Relaxed crystal structures

Mn2VGa (Fm-3m), relaxed in PBE:
{"group": "Fm-3m", "cell": {"a": 5.815}, "sites": [["V", "4a", 0, 0, 0], ["Mn", "8c", 0.25, 0.25, 0.25], ["Ga", "4b", 0.5, 0.5, 0.5]]}
